Relaxed structures: amorphous Ge18Te71S11

A learned potential made each cell by melting and quenching, and DFT then relaxed it at 0 K.

A cell of the glass, with its volume free (18 Ge, 11 S and 71 Te atoms), relaxed in r2SCAN+rVV10:
100
Lattice="15.142 0 0 0 15.142 0 0 0 15.142" pbc="T T T"
Ge 7.519 12.894 0.112
S 2.134 13.807 0.365
S 13.894 0.32 0.644
Ge 9.6 5.098 0.77
Te 0.306 10.105 0.863
Te 6.042 4.231 1.102
S 8.001 9.12 1.096
Te 11.141 13.13 1.212
Ge 7.484 0.512 1.343
Te 11.529 6.928 1.366
Ge 0.794 2.989 1.543
Te 5.134 1.75 1.634
Ge 0.572 14.693 1.708
Ge 0.238 6.1 1.766
Te 9.626 2.001 1.923
Te 13.607 4.159 1.991
S 2.091 4.811 1.96
Te 4.375 8.178 2.18
Te 4.454 11.226 2.267
S 7.437 13.583 2.273
Ge 6.976 8.103 2.829
S 1.434 1.259 2.882
S 0.139 12.973 3.044
Te 10.279 11.475 3.261
S 15.06 7.558 3.442
Te 8.201 5.849 3.516
Te 12.089 0.06 3.689
Te 10.436 7.435 3.908
Te 12.635 10.26 3.905
Te 3.527 13.793 3.957
Te 4.412 2.735 4.665
Te 7.279 9.903 4.721
Ge 14.01 13.788 4.739
Te 5.637 0.116 5.125
Te 8.524 1.642 5.127
Te 14.899 3.772 5.104
Ge 0.296 6.316 5.29
Te 2.945 6.227 5.361
Te 9.926 14.441 5.437
Te 3.224 9.023 5.708
Te 13.425 11.689 6.148
Te 2.795 12.147 6.081
Te 0.134 0.331 6.27
Te 11.104 4.646 6.38
Ge 5.745 8.771 6.533
Te 7.167 12.936 6.498
Te 6.306 6.242 6.725
Te 14.32 7.707 7.149
Te 3.69 3.1 7.393
Te 8.959 3.254 7.418
Te 9.755 10.464 7.495
Te 10.015 7.784 7.614
Te 0.793 3.712 7.78
Ge 3.89 5.746 7.958
Te 3.231 13.917 8.133
Te 12.843 3.5 8.238
S 6.355 1.026 8.474
Ge 5.879 13.947 8.51
Te 14.911 13.996 8.55
Ge 1.236 7.029 8.827
Te 6.207 9.97 8.801
Te 12.089 14.225 8.877
Te 1.249 9.845 9.435
Te 7.786 7.52 9.509
Te 13.723 10.445 9.93
Te 6.054 4.441 10.108
Te 9.048 4.751 10.157
Te 10.324 11.05 10.186
Ge 6.495 1.904 10.53
Te 12.59 7.799 10.492
Te 11.928 4.632 10.606
Te 2.582 0.763 10.948
Te 6.348 13.065 10.902
Te 8.917 14.059 10.955
Te 0.189 6.221 11.194
Te 4.141 7.555 11.187
Ge 9.082 9.033 11.411
Te 8.895 1.742 11.468
Te 2.401 13.182 11.59
Te 12.283 14.118 11.602
Te 2.708 5.194 11.856
Te 13.36 1.497 12.017
Te 2.445 9.567 11.99
Te 4.83 1.252 12.468
S 7.386 9.863 12.716
Te 11.199 8.22 12.852
Te 6.096 4.36 13.338
Te 8.271 6.132 13.518
Ge 0.88 13.503 13.661
Ge 14.984 0.615 13.812
Te 11.38 4.322 13.93
Te 14.304 11.517 13.944
Te 1.495 2.568 14.206
Ge 7.026 8.32 14.357
S 7.639 14.976 14.352
Te 9.723 11.678 14.454
Te 10.931 1.667 14.646
Te 4.458 7.792 14.565
Te 0.595 7.597 14.787
Te 5.102 11.859 14.859

A cell of the glass, with its volume free (18 Ge, 11 S and 71 Te atoms), relaxed in r2SCAN+rVV10:
100
Lattice="15.1311 0 0 0 15.1311 0 0 0 15.1311" pbc="T T T"
Te 6.83 8.628 0.055
Te 10.822 10.2 0.085
Te 9.085 15.087 0.313
Te 0.432 4.967 0.445
Ge 6.121 2.306 0.488
Te 3.429 11.717 0.465
Te 5.167 15.026 0.511
Ge 1.29 7.401 0.722
Te 0.395 12.464 0.787
Te 11.246 7.747 1.484
Te 11.767 13.497 1.827
Te 10.654 3.889 2.134
Te 7.83 12.167 2.11
Ge 8.216 4.93 2.244
Te 14.218 1.93 2.376
Te 2.319 4.405 2.709
Te 13.431 11.478 2.762
Te 6.612 2.954 2.977
Te 5.967 14.06 2.994
Te 1.43 8.438 3.073
Ge 12.239 0.508 3.299
Te 9.766 1.525 3.272
S 5.306 9.951 3.301
Te 5.016 6.008 3.498
Te 2.316 12.735 3.807
Te 7.73 6.899 3.875
Ge 3.877 8.324 3.944
S 13.876 5.304 4.036
Te 9.665 12.799 4.375
Te 3.066 1.52 4.662
Ge 0.745 4.614 4.784
Te 11.414 10.458 4.802
Ge 4.239 11.26 4.799
Te 13.884 8.982 5.304
S 10.88 6.586 5.459
Te 0.503 2.092 5.558
Ge 13.121 6.559 5.741
Te 12.796 14.745 5.697
S 11.865 3.199 5.971
Te 8.185 10.971 6.02
Te 5.939 12.771 6.205
S 8.283 4.243 6.317
Te 3.22 9.396 6.282
Te 1.505 13.194 6.359
Te 4.874 4.056 6.686
Ge 10.398 4.772 6.657
S 9.071 0.776 6.819
Te 1.376 6.141 6.847
Ge 11.239 1.292 6.929
Te 3.56 15.083 6.938
Te 7.194 7.781 7.812
Ge 8.301 2.609 7.91
Te 14.055 5.655 8.01
Te 4.787 6.491 7.998
Te 14.358 10.41 7.964
Te 11.277 13.066 8.219
Ge 9.776 10.938 8.405
Te 5.801 2.222 8.552
S 10.749 5.388 8.784
Te 11.88 9.126 9.031
Ge 7.427 13.477 8.96
S 11.7 1.498 9.117
Te 4.802 12.959 9.401
Te 14.233 14.452 9.575
Te 2.074 2.738 9.667
Ge 9.439 3.859 9.819
Te 0.346 11.962 10.028
Ge 10.525 14.865 10.009
Te 2.508 9.405 10.052
Te 1.617 0.159 10.524
Te 7.945 7.586 10.508
Te 8.359 11.43 10.557
Te 8.066 0.376 10.684
Te 7.254 4.977 10.829
Te 0.58 7.9 11.422
Te 13.454 4.007 11.587
Te 11.845 9.765 11.616
Te 10.808 3.311 12.027
Te 4.488 9.968 11.97
Te 1.891 4.102 12.071
Te 4.346 13.338 12.106
Te 11.835 14.085 12.13
Te 5.046 0.947 12.245
Ge 0.509 9.693 13.336
Te 14.682 12.141 13.317
Te 14.74 0.723 13.384
Te 13.712 6.142 13.374
Te 9.545 13.162 13.384
Ge 3.246 2.353 13.548
Te 8.943 9.163 13.485
Ge 2.875 9.746 13.998
Te 8.423 2.413 14.336
Te 10.766 6.026 14.557
S 4.577 3.736 14.793
S 3.229 7.656 14.753
Te 6.223 11.453 14.795
Te 7.809 5.694 14.9
Te 1.825 0.621 14.966
Te 12.908 2.084 15.078
S 14.671 8.627 15.052

A cell of the glass, with its volume free (18 Ge, 11 S and 71 Te atoms), relaxed in r2SCAN+rVV10:
100
Lattice="15.1872 0 0 0 15.1872 0 0 0 15.1872" pbc="T T T"
Ge 6.091 9.929 0.132
Te 0.72 3.166 0.281
Te 10.158 6.433 0.262
Ge 8.486 13.014 0.252
Te 9.25 3.827 0.517
Te 6.435 3.805 0.602
Te 7.881 0.31 0.792
Te 6.288 7.401 0.827
Te 10.938 12.349 0.818
Te 1.115 14.157 0.892
Te 12.638 9.499 0.988
Te 3.66 6.579 1.055
Te 3.616 0.166 1.234
Te 15.183 8.274 1.232
Te 12.618 0.397 1.568
Te 3.056 2.995 1.826
Te 7.009 11.591 1.905
Ge 14.283 2.334 2.15
Te 9.321 7.55 2.709
S 13.089 4.12 2.795
Te 9.508 0.306 3.014
Te 2.675 11.505 3.326
Te 5.942 3.17 3.457
Te 0.748 9.405 3.615
Te 4.658 14.258 3.629
S 0.478 1.71 3.816
Te 3.287 7.106 3.804
Te 12.498 10.112 4.081
S 14.443 13.464 4.221
Te 11.445 7.276 4.539
Ge 4.801 5.181 4.714
Te 10.077 11.279 4.829
S 12.228 1.139 4.937
Ge 12.543 3.414 4.852
Ge 14.346 0.367 5.026
Ge 1.329 12.934 5.009
Te 8.117 14.259 5.088
Te 10.358 4.548 5.445
Te 8.731 8.911 5.537
Te 6.267 10.324 5.588
Te 2.836 14.983 5.637
S 3.24 4.062 6.02
S 14.31 3.7 6.226
Te 6.769 6.083 6.207
Te 14.155 7.795 6.603
Te 8.386 1.177 6.816
Te 5.831 2.204 6.764
S 1.063 11.631 6.829
Te 2.857 8.037 6.929
Ge 5.527 8.251 6.964
Te 12.479 12.151 7.298
Te 0.143 0.326 7.437
Ge 14.094 5.451 7.592
Ge 2.918 5.462 7.714
Ge 14.834 12.95 8.032
Te 11.434 14.733 8.204
Te 6.257 13.67 8.322
Ge 10.285 6.07 8.404
Te 4.093 11.951 8.781
S 12.422 5.21 9.119
S 6.236 8.54 9.073
Te 10.924 9.809 9.103
Te 0.887 4.84 9.183
S 4.604 5.233 9.18
Te 8.659 11.591 9.186
Te 5.404 0.937 9.304
Te 14.072 8.78 9.427
Te 8.98 3.887 9.608
Ge 10.632 1.726 9.752
Te 2.328 8.471 9.893
Te 2.602 14.557 9.99
Ge 4.679 7.282 10.125
Ge 10.186 13.514 10.177
Te 0.376 12.898 10.537
Te 9.903 7.689 10.649
Te 1.851 1.877 11.015
Te 12.932 2.278 10.967
Ge 12.799 6.759 11.062
Te 4.992 11.142 11.243
Te 9.26 0.314 11.577
Te 11.825 12.017 11.611
Te 14.551 9.828 12.204
Te 9.129 3.92 12.538
Te 6.245 3.642 12.625
Te 5.627 7.069 12.552
Te 5.765 0.865 12.693
Te 14.886 5.767 12.684
Te 1.633 7.848 12.722
Te 12.226 4.188 12.84
Te 7.805 12.568 12.984
Te 3.385 5.539 13.059
Te 3.482 12.496 13.206
Te 3.164 1.522 13.415
Te 12.341 8.682 13.43
Te 7.897 9.859 13.407
Ge 0.216 14.464 13.554
Ge 12.301 13.217 13.911
Te 12.758 0.671 13.962
S 14.372 12.527 14.486
Te 3.536 10.223 14.774

A cell of the glass, with its volume free (18 Ge, 11 S and 71 Te atoms), relaxed in r2SCAN+rVV10:
100
Lattice="15.0419 0 0 0 15.0419 0 0 0 15.0419" pbc="T T T"
Te 7.803 4.008 0.427
S 0.169 8.773 0.359
Te 2.081 14.275 0.393
Ge 5.658 5.506 0.537
Te 11.659 7.405 0.548
Te 11.185 13.385 0.527
Te 0.304 4.711 0.59
Te 8.001 10.609 0.634
Te 3.641 10.222 0.805
Te 3.958 4.106 1.891
Te 5.93 7.739 2.01
Te 14.649 12.297 1.98
Te 14.491 1.8 2.143
Te 5.436 12.016 2.097
Te 7.804 14.551 2.192
Te 6.156 1.869 2.406
Te 10.529 2.405 2.415
Ge 0.001 9.757 2.386
Te 9.442 9.442 2.545
Te 2.907 6.752 2.951
Te 0.209 5.811 3.199
Te 8.334 6.802 3.156
Te 12.705 3.706 3.519
Te 2.27 9.573 3.62
Te 3.428 0.202 3.75
Te 13.1 8.739 3.892
Te 13.773 14.837 3.975
Te 1.803 2.59 4.259
Te 9.981 0.822 4.583
Te 9.966 12.154 4.796
Te 5.631 9.919 5.007
Te 2.307 13.079 5.113
Te 5.722 1.795 5.227
Ge 12.071 10.667 5.419
Te 11.449 5.554 5.64
Te 9.315 7.947 5.82
Ge 8.144 10.368 5.79
Te 8.365 2.777 5.862
Te 4.674 6.031 6.047
S 13.827 11.929 5.997
S 6.183 13.477 6.084
Ge 4.481 12.017 6.193
Te 14.379 1.26 6.276
Te 2.696 4.12 6.495
Te 14.702 6.916 6.507
Te 1.799 8.567 7.332
Te 11.474 9.217 7.572
Te 12.203 0.205 7.661
Te 11.161 3.783 7.754
Te 6.66 5.185 7.779
S 7.886 10.831 7.989
Ge 7.197 12.941 7.992
Ge 13.234 12.878 7.96
Ge 7.879 1.396 8.155
S 8.902 14.39 8.156
Te 5.332 1.228 8.328
Te 14.953 4.831 8.31
Te 1.831 1.402 8.409
Te 3.59 11.651 8.663
S 0.163 12.926 8.987
Te 11.364 11.501 9.166
Te 15.036 9.417 9.253
Te 12.601 5.164 9.778
Te 5.048 8.508 9.852
Te 8.898 2.865 10.036
Ge 0.314 14.941 9.998
Ge 6.702 6.469 10.089
Te 9.222 7.118 10.106
Te 5.592 12.949 10.11
Te 3.342 2.957 10.169
Te 13.012 0.672 10.891
Ge 2.625 7.477 11.015
Te 1.79 10.065 11.289
Te 7.073 1.196 11.487
Te 7.968 11.372 11.565
S 1.745 14.403 11.629
Te 1.005 3.533 11.67
S 5.876 5.048 11.687
Te 13.033 8.955 12.023
Ge 6.015 9.692 12.044
Te 14.52 6.478 12.114
Ge 10.464 7.564 12.587
S 14.257 12.284 13.012
Te 10.331 13.88 12.969
Te 9.046 4.934 13.094
Te 4.211 11.196 13.216
Ge 5.242 6.466 13.333
S 3.215 7.295 13.299
S 6.85 8.064 13.331
Te 9.849 10.163 13.4
Ge 0.413 14.174 13.414
Te 13.81 1.125 13.531
Te 8.531 0.839 13.782
Te 11.476 3.739 13.844
Te 2.7 3.348 13.907
Te 3.922 0.866 14.117
Ge 13.217 5.667 14.34
Ge 13.161 9.344 14.627
Ge 13.17 11.853 14.928
Te 6.337 13.596 14.974

A cell of the glass, with its volume free (18 Ge, 11 S and 71 Te atoms), relaxed in r2SCAN+rVV10:
100
Lattice="15.0158 0 0 0 15.0158 0 0 0 15.0158" pbc="T T T"
Te 4.13 10.158 0.083
S 12.369 12.944 0.246
Te 0.806 9.935 0.561
Te 8.978 5.192 0.912
Te 8.593 9.201 1.126
Te 14.389 1.366 1.187
Te 13.158 9.508 1.223
Te 8.02 11.995 1.455
Te 1.759 13.108 1.667
Ge 14.579 5.471 1.795
Ge 13.001 14.301 1.927
Te 5.187 0.649 2.142
Te 8.058 2.912 2.24
Te 1.82 4.302 2.16
Te 12.606 3.839 2.416
Ge 5.381 3.369 2.561
Te 5.376 6.986 2.67
Te 10.799 6.066 2.782
Te 10.797 0.27 2.865
Te 5.155 11.027 2.938
Te 2.693 7.222 3.106
Te 2.673 0.399 3.246
Te 14.574 12.709 3.305
Ge 9.275 13.251 3.539
Te 14.177 7.302 3.676
Te 10.68 9.431 3.78
Te 2.655 10.083 3.854
Te 7.581 14.846 4.909
Te 11.029 11.893 4.954
Te 7.648 6.667 5.47
Te 6.458 10.767 5.471
Te 3.712 13.668 5.499
Te 2.904 2.669 5.606
Te 14.21 3.248 5.591
Te 8.816 4.159 5.641
Te 0.274 5.849 5.796
Ge 9.848 8.083 5.859
Te 11.297 1.919 6.118
Te 5.612 2.868 6.182
Te 13.224 14.38 6.331
S 11.593 6.824 6.505
Te 4.872 7.997 6.665
Te 2.479 9.549 6.787
Te 13.545 9.666 6.86
Te 9.286 0.014 7.03
Te 2.152 0.427 7.119
Te 14.883 12.115 7.104
S 9.479 9.573 7.472
Te 4.873 11.829 7.557
Te 4.032 5.912 8.203
Te 0.127 2.658 8.261
Ge 8.891 4.017 8.28
Ge 11.484 9.821 8.474
Ge 11.135 3.075 8.554
Ge 13.637 0.479 8.675
Ge 11.081 6.503 8.678
S 5.583 0.037 8.815
Ge 5.647 2.266 8.764
Te 7.59 12.027 8.804
S 8.923 6.113 9.072
S 12.436 4.808 9.181
S 11.339 11.864 9.358
Te 0.258 7.062 9.559
S 7.657 2.763 9.651
Te 1.866 9.285 9.715
Te 0.407 13.831 9.701
S 3.927 3.222 9.895
S 11.624 8.202 10.02
Te 7.542 9.588 10.139
Te 11.543 1.119 10.167
Te 4.305 7.344 10.592
Te 3.713 12.598 10.701
Ge 5.74 14.321 10.963
Te 8.196 13.434 11.256
Te 1.683 5.535 11.493
Ge 11.898 11.615 11.544
Te 0.967 0.981 11.552
Te 6.184 5.472 11.685
Ge 3.394 2.206 11.884
S 12.326 13.82 11.907
Te 13.968 10.18 12.074
Te 8.355 6.998 12.312
Te 5.922 10.271 12.411
Te 14.615 4.073 12.849
Te 5.451 0.952 12.901
Te 9.411 2.224 12.895
Te 10.095 10.632 13.138
Te 2.431 12.146 13.108
Te 11.856 6.69 13.567
Te 1.157 7.819 13.641
Ge 12.235 9.248 13.796
Ge 11.484 14.458 13.893
Ge 7.117 8.579 14.01
Te 8.805 14.778 13.981
Te 2.766 3.677 14.098
Te 1.081 14.541 14.152
Te 11.936 1.984 14.388
Ge 14.271 6.159 14.413
Te 5.456 3.981 14.917
Te 4.898 7.301 14.923

A cell of the glass, with its volume free (18 Ge, 11 S and 71 Te atoms), relaxed in r2SCAN+rVV10:
100
Lattice="14.9767 0 0 0 14.9767 0 0 0 14.9767" pbc="T T T"
Ge 3.701 4.339 0.338
Ge 11.866 7.212 0.43
Ge 8.56 2.759 0.502
S 1.445 4.092 0.534
Te 0.029 13.106 0.483
Te 3.816 11.868 0.654
Ge 9.422 9.806 0.814
S 7.058 4.517 1.062
S 11.67 0.409 1.442
Te 4.534 2.064 1.427
Ge 3.678 6.567 1.44
Te 13.165 11.004 1.44
S 5.515 7.811 1.502
Ge 8.668 5.904 1.619
S 7.513 10.46 1.727
Ge 7.692 12.705 1.657
Te 10.804 4.443 1.872
Te 14.395 6.976 1.946
S 7.956 1.214 2.234
Te 5.284 13.456 2.403
Te 11.234 8.955 2.533
Ge 9.845 0.248 2.75
Ge 0.067 9.536 2.678
Te 2.425 10.595 2.998
S 9.4 13.039 3.093
Te 14.274 2.98 3.303
Ge 12.695 0.917 3.4
S 8.319 7.099 3.52
Te 1.965 14.788 3.502
Ge 6.082 7.366 3.63
Te 2.382 6.431 3.674
Te 3.311 2.205 3.971
S 10.798 1.287 4.54
Te 4.8 5.307 4.635
Te 11.3 5.762 4.63
S 14.169 8.96 4.649
Te 14.031 13.972 4.594
Te 5.547 9.529 4.997
Te 7.658 3.882 5.116
Te 6.836 14.805 5.236
Ge 13.277 4.186 5.399
Te 11.896 12.313 5.483
Te 2.703 13.163 5.648
Te 0.122 5.853 6.212
Te 14.382 10.649 6.574
Ge 7.042 1.964 6.706
Ge 9.912 3.831 6.655
Te 9.459 10.137 6.886
Te 1.681 3.712 6.978
Te 11.829 7.386 6.982
Te 7.101 8.765 7.123
Te 6.11 12.908 7.073
Te 10.396 14.118 7.175
Te 12.57 2.659 7.582
Te 1.729 8.983 7.598
Te 2.247 14.81 7.779
Ge 8.546 12.37 7.922
Te 4.891 2.378 8.149
Te 9.802 6.098 8.408
Te 8.993 1.829 8.454
Te 14.507 14.549 8.578
Te 4.241 6.524 8.71
Te 14.491 11.866 9.353
Te 2.237 4.85 9.47
Te 6.393 4.878 9.518
Te 14.467 8.395 9.521
Te 2.57 10.954 9.558
Te 13.477 4.166 9.682
Te 5.664 0.435 10.003
Te 5.263 10.045 9.986
Te 11.276 11.752 10.316
Te 11.741 14.507 10.37
Ge 11.395 5.641 10.517
Te 8.519 12.102 10.522
Te 1.12 1.67 10.796
Te 7.582 7.023 10.947
Te 11.849 8.233 11.189
Te 7.507 1.888 11.459
Te 1.286 8.208 11.616
Te 2.51 13.034 11.944
Te 9.835 4.494 12.332
Te 14.808 5.921 12.521
Te 3.342 1.859 12.562
Te 11.222 2.153 12.737
Te 4.045 4.661 12.682
Te 5.064 9.959 12.711
Te 13.034 14.038 12.892
Ge 14.769 1.026 13.005
Te 5.756 7.117 13.017
Te 5.161 13.038 13.065
Te 1.093 11.271 13.542
Te 12.818 9.345 13.775
Te 10.305 11.411 13.945
Te 6.451 1.403 14.024
Te 13.495 3.08 14.069
Te 8.278 13.434 14.192
Te 9.055 7.561 14.532
Te 1.761 0.496 14.669
S 2.493 7.649 14.801
Ge 0.825 6.158 14.887
